Relaxed structures from a DFT study of the Sc vacancy at the superlattice intrinsic stacking fault on (111) in Al3Sc (Pm-3m)

They can include metastable forms and reference structures, such as a clean host or a free molecule. Learned potentials proposed many of the starting structures, and made any amorphous part.

A guest at one site (Al90Sc29), relaxed in r2SCAN:
119
Lattice="8.6692 -5.0052 0 0 10.0104 0 -2.8897 -1.6684 23.5511" pbc="T T T"
Sc 5.781 -3.334 1.214
Al 1.447 -0.829 1.212
Al 4.337 -0.83 1.21
Al 7.227 -0.83 1.211
Al 0.002 1.673 1.212
Sc 2.893 1.673 1.213
Al 5.782 1.672 1.211
Al 1.447 4.176 1.21
Al 4.336 4.176 1.211
Al 7.227 4.176 1.209
Sc 0.001 6.679 1.214
Al 2.891 6.679 1.211
Al 7.229 -4.168 3.579
Sc 2.892 -1.664 3.574
Al 5.782 -1.663 3.58
Al 1.448 0.839 3.578
Al 4.337 0.838 3.578
Al 7.226 0.839 3.578
Sc 0.002 3.342 3.574
Al 2.892 3.342 3.578
Sc 5.781 3.341 3.571
Al 1.448 5.843 3.58
Al 4.336 5.843 3.578
Al 0.002 8.349 3.579
Al 4.335 -2.496 5.947
Al 7.231 -2.496 5.947
Al 2.892 0 5.943
Al 1.443 2.51 5.943
Al 4.343 2.511 5.943
Al 7.223 2.511 5.947
Al 0.003 5.007 5.947
Al 5.783 5.005 5.947
Al 1.451 7.515 5.947
Sc 0.005 0.006 5.953
Sc 5.78 0.006 5.953
Sc 2.892 5.008 5.953
Sc 5.785 -3.331 8.32
Al 1.457 -0.825 8.304
Al 4.332 -0.826 8.307
Al 7.227 -0.827 8.294
Al 0.011 1.679 8.304
Sc 2.895 1.675 8.323
Al 5.778 1.68 8.303
Al 1.448 4.169 8.307
Al 4.341 4.169 8.303
Al 7.231 4.178 8.296
Sc 0.005 6.681 8.32
Al 2.894 6.677 8.294
Al 7.328 -4.188 10.649
Al 5.752 -1.565 10.649
Al 7.127 0.817 10.65
Sc 5.82 3.363 10.649
Al 1.517 5.769 10.649
Al 4.268 5.769 10.65
Al 0.034 8.445 10.649
Sc 2.893 -1.703 10.651
Al 1.453 0.842 10.712
Al 4.336 0.84 10.711
Al 2.893 3.339 10.711
Sc -0.031 3.362 10.651
Sc 5.78 -3.332 12.944
Sc 0.001 6.676 12.944
Al 2.892 -3.466 12.977
Al -1.328 -0.763 12.977
Al 1.446 -0.736 12.979
Al 4.337 -0.734 12.978
Al 0.083 1.625 12.979
Al 5.7 1.624 12.979
Al 1.53 4.128 12.978
Al 4.254 4.13 12.979
Al -1.558 4.243 12.977
Al 1.488 0.862 15.243
Al 4.293 0.862 15.245
Al 2.891 3.292 15.245
Al 4.348 -4.183 15.302
Al 0.02 -1.667 15.305
Sc 2.89 -1.697 15.315
Al 5.761 -1.666 15.304
Al -1.437 0.856 15.305
Sc -0.027 3.356 15.315
Sc 5.807 3.356 15.317
Al 1.434 5.827 15.304
Al -1.451 5.862 15.302
Al 5.782 -4.996 17.668
Al 1.443 -2.501 17.669
Al 4.341 -2.501 17.668
Sc 0.004 0.005 17.654
Al 2.892 0.004 17.651
Sc 5.78 0.006 17.653
Al -1.447 2.505 17.669
Al 1.447 2.507 17.651
Al 4.336 2.507 17.651
Al 0.002 5.015 17.668
Sc 2.892 5.008 17.653
Al -1.439 7.511 17.668
Al 2.893 -3.334 20.032
Sc 5.783 -3.332 20.035
Al -1.441 -0.828 20.032
Al 1.449 -0.83 20.029
Al 4.336 -0.83 20.029
Al 0.003 1.675 20.029
Sc 2.893 1.673 20.016
Al 5.782 1.675 20.028
Al -1.444 4.178 20.032
Al 1.446 4.175 20.029
Al 4.339 4.174 20.028
Sc 0.003 6.679 20.035
Al 4.337 -4.167 22.397
Al 0.004 -1.663 22.396
Sc 2.894 -1.665 22.397
Al 5.782 -1.663 22.397
Al -1.441 0.84 22.396
Al 1.448 0.839 22.393
Al 4.338 0.84 22.392
Sc 0.002 3.343 22.397
Al 2.894 3.342 22.392
Sc 5.783 3.342 22.398
Al -1.443 5.845 22.397
Al 1.448 5.844 22.397

A guest at one site (Al90Sc29), relaxed in r2SCAN:
119
Lattice="8.6692 -5.0052 0 0 10.0104 0 -2.8897 -1.6684 23.5511" pbc="T T T"
Sc 5.781 -3.332 1.211
Al 1.447 -0.829 1.206
Al 4.336 -0.83 1.21
Al 7.227 -0.829 1.211
Al 0.003 1.672 1.206
Sc 2.892 1.673 1.211
Al 5.781 1.672 1.211
Al 1.447 4.175 1.21
Al 4.336 4.176 1.211
Al 7.227 4.176 1.205
Sc 0.002 6.677 1.211
Al 2.892 6.679 1.211
Al 7.227 -4.167 3.574
Sc 2.89 -1.664 3.573
Al 5.781 -1.661 3.574
Al 1.446 0.838 3.572
Al 4.338 0.837 3.574
Al 7.226 0.838 3.573
Sc 0.001 3.34 3.573
Al 2.891 3.344 3.574
Sc 5.782 3.342 3.573
Al 1.449 5.842 3.574
Al 4.335 5.844 3.573
Al 0.002 8.348 3.574
Al 4.334 -2.496 5.94
Al 7.23 -2.496 5.939
Al 2.892 0.002 5.94
Al 1.445 2.509 5.94
Al 4.341 2.51 5.938
Al 7.224 2.509 5.94
Al 0.003 5.007 5.94
Al 5.782 5.006 5.94
Al 1.45 7.514 5.939
Sc 0.002 0.004 5.951
Sc 5.782 0.005 5.95
Sc 2.892 5.01 5.95
Sc 5.784 -3.332 8.304
Al 1.455 -0.832 8.299
Al 4.332 -0.831 8.302
Al 7.235 -0.831 8.299
Al 0.004 1.681 8.299
Sc 2.896 1.675 8.302
Al 5.784 1.681 8.297
Al 1.443 4.172 8.302
Al 4.345 4.173 8.297
Al 7.222 4.173 8.3
Sc 0.004 6.68 8.304
Al 2.895 6.686 8.299
Al 7.301 -4.213 10.642
Al 5.782 -1.573 10.636
Al 1.371 0.795 10.635
Al 4.415 0.799 10.642
Al 7.15 0.799 10.644
Al 2.897 3.429 10.642
Al 1.525 5.799 10.636
Al 4.264 5.797 10.644
Al -0.001 8.435 10.642
Sc 2.893 -1.663 10.673
Sc 0.004 3.342 10.673
Sc 5.784 3.343 10.675
Sc 5.781 -3.307 12.946
Sc 2.869 1.66 12.945
Sc 0.024 6.665 12.946
Al 2.913 -3.425 12.989
Al -1.439 -0.827 13.03
Al 1.357 -0.8 12.988
Al 4.407 -0.766 12.988
Al -0.017 1.58 12.988
Al 5.782 1.67 13.032
Al -1.513 4.24 12.989
Al 1.537 4.204 12.988
Al 4.334 4.177 13.032
Al 4.382 -4.225 15.319
Al -0.073 -1.675 15.322
Sc 2.89 -1.666 15.306
Al 5.78 -1.669 15.318
Al -1.49 0.779 15.322
Al 1.451 0.841 15.316
Al 4.363 0.907 15.321
Sc 0 3.341 15.306
Al 2.964 3.33 15.321
Al 1.442 5.845 15.318
Al -1.471 5.913 15.319
Al 5.783 -5.036 17.619
Al 4.369 2.526 17.619
Al -1.472 7.531 17.619
Al 1.436 -2.492 17.668
Al 4.337 -2.511 17.667
Sc 0.017 0.013 17.66
Al 2.903 0.01 17.667
Sc 5.782 -0.011 17.66
Al -1.443 2.494 17.668
Al 1.458 2.514 17.667
Al -0.009 5.016 17.667
Sc 2.878 5.018 17.66
Al 2.895 -3.332 20.03
Sc 5.783 -3.329 20.038
Al -1.44 -0.828 20.014
Al 1.446 -0.829 20.03
Al 4.337 -0.828 20.03
Al 0.002 1.672 20.03
Sc 2.891 1.672 20.037
Al 5.782 1.67 20.014
Al -1.441 4.178 20.03
Al 1.448 4.175 20.03
Al 4.335 4.177 20.014
Sc 0.005 6.677 20.038
Al 4.337 -4.166 22.396
Al 0.003 -1.662 22.394
Sc 2.893 -1.663 22.396
Al 5.783 -1.663 22.397
Al -1.441 0.838 22.394
Al 1.448 0.839 22.398
Al 4.339 0.839 22.394
Sc 0.004 3.342 22.396
Al 2.893 3.344 22.394
Sc 5.783 3.342 22.376
Al -1.442 5.844 22.396
Al 1.448 5.845 22.397

A guest at one site (Al90Sc29), relaxed in r2SCAN:
119
Lattice="8.6692 -5.0052 0 0 10.0104 0 -2.8897 -1.6684 23.5511" pbc="T T T"
Sc 5.782 -3.332 1.209
Al 1.448 -0.83 1.205
Al 4.336 -0.83 1.205
Al 7.226 -0.829 1.208
Al 0.002 1.674 1.205
Sc 2.893 1.673 1.189
Al 5.782 1.675 1.205
Al 1.446 4.175 1.205
Al 4.339 4.175 1.205
Al 7.229 4.177 1.208
Sc 0.003 6.678 1.209
Al 2.892 6.677 1.208
Al 7.228 -4.168 3.569
Sc 2.892 -1.665 3.568
Al 5.782 -1.661 3.571
Al 1.447 0.838 3.563
Al 4.338 0.838 3.566
Al 7.226 0.839 3.571
Sc 0.001 3.341 3.568
Al 2.892 3.343 3.566
Sc 5.783 3.342 3.568
Al 1.449 5.843 3.571
Al 4.337 5.843 3.571
Al 0.002 8.349 3.569
Al 4.335 -2.497 5.932
Al 7.228 -2.496 5.929
Sc 0.003 0.005 5.942
Al 2.893 0.002 5.93
Sc 5.781 0.005 5.946
Al 1.446 2.509 5.93
Al 4.339 2.509 5.93
Al 7.226 2.508 5.931
Al 0.003 5.008 5.932
Sc 2.892 5.009 5.946
Al 5.782 5.009 5.931
Al 1.449 7.513 5.929
Sc 5.786 -3.331 8.293
Al 1.455 -0.831 8.289
Al 4.332 -0.833 8.292
Al 7.236 -0.832 8.29
Al 0.005 1.68 8.289
Sc 2.894 1.674 8.292
Al 5.784 1.682 8.29
Al 1.442 4.172 8.292
Al 4.346 4.173 8.29
Al 7.224 4.174 8.292
Sc 0.005 6.681 8.293
Al 2.895 6.687 8.29
Al 7.298 -4.208 10.634
Al 5.782 -1.582 10.636
Al 1.379 0.799 10.634
Al 4.408 0.799 10.636
Al 7.157 0.799 10.637
Al 2.893 3.422 10.636
Al 1.518 5.803 10.636
Al 4.267 5.804 10.637
Al 0.002 8.429 10.634
Sc 2.892 -1.662 10.656
Sc 0.004 3.34 10.656
Sc 5.786 3.344 10.656
Al 2.89 -3.415 12.988
Sc 5.781 -3.333 12.965
Al -1.365 -0.785 12.996
Al 1.369 -0.784 12.996
Al 4.406 -0.787 12.986
Al 0.003 1.582 12.996
Al 5.784 1.592 12.988
Sc 2.892 1.673 12.965
Al -1.515 4.215 12.988
Al 1.519 4.214 12.986
Al 4.268 4.218 12.988
Sc 0.002 6.677 12.965
Al 4.354 -4.173 15.332
Sc 2.904 -1.673 15.317
Al 5.794 -1.677 15.334
Al 4.317 0.832 15.334
Al 2.876 3.328 15.334
Sc 5.765 3.332 15.317
Sc 0 3.356 15.317
Al -1.44 5.862 15.332
Al 1.441 5.861 15.334
Al 0 -1.617 15.394
Al -1.403 0.814 15.394
Al 1.406 0.815 15.389
Al 5.852 -5 17.68
Al 4.339 -2.499 17.681
Al 1.412 -2.437 17.681
Al 2.821 0.003 17.681
Sc 5.782 0.004 17.668
Al -1.407 2.446 17.681
Al 1.41 2.446 17.681
Al 4.333 2.505 17.681
Al 0.002 5.012 17.681
Sc 2.892 5.01 17.668
Al -1.407 7.573 17.68
Al 2.88 -3.33 20.031
Sc 5.765 -3.322 20.041
Al -1.405 -0.808 19.973
Al 1.411 -0.807 19.975
Al 4.33 -0.82 20.031
Al 0.004 1.631 19.975
Sc 2.91 1.683 20.042
Al 5.794 1.674 20.032
Al -1.446 4.164 20.031
Al 1.452 4.164 20.031
Al 4.344 4.186 20.032
Sc 0.002 6.658 20.041
Al 4.337 -4.167 22.395
Al 0.004 -1.667 22.379
Sc 2.894 -1.663 22.396
Al 5.784 -1.661 22.393
Al -1.445 0.842 22.379
Al 1.452 0.842 22.381
Al 4.339 0.839 22.394
Sc 0.004 3.342 22.396
Al 2.893 3.343 22.394
Sc 5.783 3.342 22.395
Al -1.443 5.845 22.395
Al 1.45 5.844 22.393

A guest at one site (Al90Sc29), relaxed in r2SCAN:
119
Lattice="8.6692 -5.0052 0 0 10.0104 0 -2.8897 -1.6684 23.5511" pbc="T T T"
Sc 5.783 -3.331 1.207
Al 1.449 -0.829 1.204
Al 4.335 -0.829 1.202
Al 7.23 -0.829 1.203
Al 0.003 1.674 1.204
Sc 2.893 1.674 1.206
Al 5.783 1.668 1.187
Al 1.447 4.174 1.202
Al 4.333 4.179 1.187
Al 7.233 4.179 1.187
Sc 0.004 6.678 1.207
Al 2.894 6.681 1.203
Sc 5.782 3.342 3.542
Al 7.232 -4.168 3.566
Sc 2.893 -1.664 3.566
Al 5.782 -1.662 3.569
Al 1.449 0.84 3.568
Al 4.341 0.837 3.565
Al 7.225 0.837 3.566
Sc 0.003 3.342 3.566
Al 2.892 3.346 3.565
Al 1.449 5.844 3.569
Al 4.335 5.843 3.566
Al 0.003 8.352 3.566
Al 4.336 -2.496 5.932
Al 7.23 -2.497 5.931
Sc 0.004 0.006 5.944
Al 2.892 0.002 5.931
Sc 5.782 0.004 5.944
Al 1.445 2.509 5.931
Al 4.34 2.509 5.923
Al 7.225 2.509 5.926
Al 0.004 5.008 5.932
Sc 2.892 5.01 5.944
Al 5.783 5.007 5.926
Al 1.45 7.515 5.931
Sc 5.784 -3.332 8.295
Al 1.458 -0.833 8.286
Al 4.331 -0.834 8.288
Al 7.236 -0.832 8.286
Al 0.005 1.684 8.286
Sc 2.896 1.675 8.294
Al 5.785 1.683 8.285
Al 1.441 4.172 8.288
Al 4.347 4.174 8.285
Al 7.221 4.172 8.288
Sc 0.004 6.68 8.295
Al 2.894 6.688 8.286
Al 7.3 -4.208 10.635
Al 5.781 -1.579 10.636
Al 1.383 0.801 10.64
Al 4.403 0.801 10.639
Al 7.155 0.799 10.636
Al 2.893 3.418 10.639
Al 1.52 5.801 10.636
Al 4.266 5.802 10.636
Al 0.003 8.431 10.635
Sc 2.894 -1.664 10.653
Sc 0.003 3.343 10.653
Sc 5.784 3.343 10.651
Al 2.892 -3.415 12.984
Sc 5.781 -3.333 12.963
Al -1.374 -0.79 12.982
Al 1.375 -0.788 12.986
Al 4.407 -0.788 12.985
Al 0.002 1.59 12.986
Al 5.781 1.592 12.987
Sc 2.89 1.672 12.989
Al -1.514 4.217 12.984
Al 1.518 4.215 12.985
Al 4.266 4.215 12.987
Sc 0.001 6.678 12.963
Al 4.344 -4.164 15.329
Al 0.001 -1.675 15.332
Sc 2.889 -1.668 15.321
Al 5.777 -1.674 15.332
Al -1.453 0.843 15.332
Al 1.45 0.84 15.345
Al 4.33 0.84 15.348
Sc -0.003 3.341 15.321
Al 2.889 3.335 15.348
Sc 5.781 3.341 15.323
Al -1.437 5.849 15.329
Al 1.436 5.845 15.332
Al 5.769 -5 17.687
Al 1.439 -2.489 17.688
Al 4.343 -2.487 17.687
Sc -0.017 -0.006 17.667
Al 2.89 0.044 17.743
Sc 5.799 -0.006 17.668
Al -1.439 2.496 17.688
Al 1.481 2.486 17.743
Al 4.3 2.486 17.744
Al 0.015 5.01 17.687
Sc 2.892 5.03 17.668
Al -1.448 7.5 17.687
Al 2.893 -3.336 20.038
Sc 5.782 -3.331 20.043
Al -1.441 -0.828 20.038
Al 1.482 -0.769 20.037
Al 4.302 -0.766 20.039
Al 0.073 1.673 20.037
Al 5.713 1.671 20.039
Al 1.485 4.114 20.039
Al 4.3 4.117 20.039
Al -1.445 4.178 20.038
Sc 0.004 6.677 20.043
Al 1.485 0.861 22.33
Al 4.304 0.861 22.332
Al 2.895 3.302 22.332
Al 4.342 -4.177 22.393
Al 0.016 -1.661 22.392
Sc 2.893 -1.683 22.395
Al 5.77 -1.659 22.392
Al -1.434 0.849 22.392
Sc -0.014 3.352 22.395
Sc 5.802 3.353 22.397
Al 1.446 5.831 22.392
Al -1.449 5.854 22.393

A guest at one site (Al90Sc29), relaxed in r2SCAN:
119
Lattice="8.6692 -5.0052 0 0 10.0104 0 -2.8897 -1.6684 23.5511" pbc="T T T"
Al 1.413 -0.808 1.145
Al 0.005 1.633 1.145
Al 7.265 4.198 1.142
Sc 5.766 -3.323 1.208
Al 4.33 -0.821 1.202
Al 7.225 -0.842 1.202
Sc 2.91 1.684 1.212
Al 5.795 1.675 1.203
Al 1.452 4.166 1.202
Al 4.345 4.186 1.203
Sc 0.002 6.66 1.208
Al 2.88 6.683 1.202
Al 7.226 -4.165 3.55
Sc 2.894 -1.663 3.565
Al 5.784 -1.66 3.564
Al 1.45 0.841 3.551
Al 4.341 0.837 3.566
Al 7.225 0.84 3.564
Sc 0.004 3.343 3.565
Al 2.893 3.346 3.566
Sc 5.783 3.342 3.563
Al 1.452 5.844 3.564
Al 4.337 5.842 3.564
Al 0.003 8.345 3.55
Al 4.336 -2.496 5.929
Al 7.229 -2.496 5.926
Sc 0.004 0.005 5.923
Al 2.894 0.005 5.927
Sc 5.784 0.005 5.941
Al 1.449 2.509 5.927
Al 4.343 2.511 5.927
Al 7.227 2.508 5.925
Al 0.004 5.008 5.929
Sc 2.893 5.011 5.941
Al 5.783 5.01 5.925
Al 1.449 7.513 5.926
Sc 5.784 -3.33 8.291
Al 1.456 -0.832 8.281
Al 4.331 -0.832 8.288
Al 7.237 -0.832 8.286
Al 0.005 1.682 8.281
Sc 2.896 1.675 8.293
Al 5.785 1.683 8.283
Al 1.442 4.171 8.288
Al 4.347 4.173 8.283
Al 7.221 4.172 8.281
Sc 0.005 6.679 8.291
Al 2.895 6.688 8.286
Al 7.297 -4.208 10.629
Al 5.783 -1.581 10.63
Al 1.375 0.797 10.631
Al 4.41 0.799 10.63
Al 7.157 0.8 10.63
Sc 5.784 3.343 10.649
Al 2.894 3.425 10.63
Al 1.519 5.803 10.63
Al 4.268 5.804 10.63
Al 0.002 8.429 10.629
Sc 2.893 -1.662 10.654
Sc 0.004 3.341 10.654
Al 2.894 -3.417 12.982
Sc 5.781 -3.33 12.96
Al -1.379 -0.793 12.986
Al 1.373 -0.789 12.983
Al 4.408 -0.786 12.981
Al 0 1.588 12.983
Al 5.782 1.598 12.986
Sc 2.888 1.671 12.958
Al -1.515 4.219 12.982
Al 1.521 4.215 12.981
Al 4.272 4.213 12.986
Sc 0.004 6.676 12.96
Al 4.345 -4.163 15.328
Al -0.002 -1.676 15.331
Sc 2.889 -1.666 15.319
Al 5.779 -1.672 15.326
Al -1.455 0.842 15.331
Al 1.451 0.841 15.325
Al 4.326 0.843 15.33
Sc -0.001 3.34 15.319
Al 2.891 3.33 15.33
Al -1.435 5.849 15.328
Al 1.439 5.846 15.326
Sc 5.779 3.34 15.351
Al 5.781 -4.995 17.703
Al 1.443 -2.499 17.686
Al 4.336 -2.501 17.686
Sc 0.002 0.004 17.671
Al 2.892 0.005 17.684
Sc 5.78 0.004 17.67
Al -1.445 2.504 17.686
Al 1.447 2.507 17.684
Al 4.331 2.504 17.702
Al -0.001 5.01 17.686
Sc 2.891 5.009 17.67
Al -1.438 7.509 17.703
Al 2.906 -3.338 20.047
Sc 5.782 -3.312 20.046
Al 1.436 -0.839 20.047
Al 4.333 -0.817 20.048
Al -0.011 1.668 20.047
Sc 2.873 1.662 20.044
Al -1.441 4.191 20.047
Al 1.456 4.166 20.048
Sc 0.02 6.668 20.046
Al -1.48 -0.851 20.107
Al 5.78 1.713 20.104
Al 4.371 4.154 20.104
Al 4.375 -4.229 22.402
Al -0.065 -1.665 22.403
Sc 2.894 -1.665 22.399
Al 5.783 -1.663 22.401
Al -1.478 0.781 22.403
Al 1.447 0.839 22.401
Al 4.373 0.899 22.399
Sc 0.003 3.344 22.399
Al 2.962 3.343 22.399
Al 1.448 5.845 22.401
Al -1.478 5.908 22.402
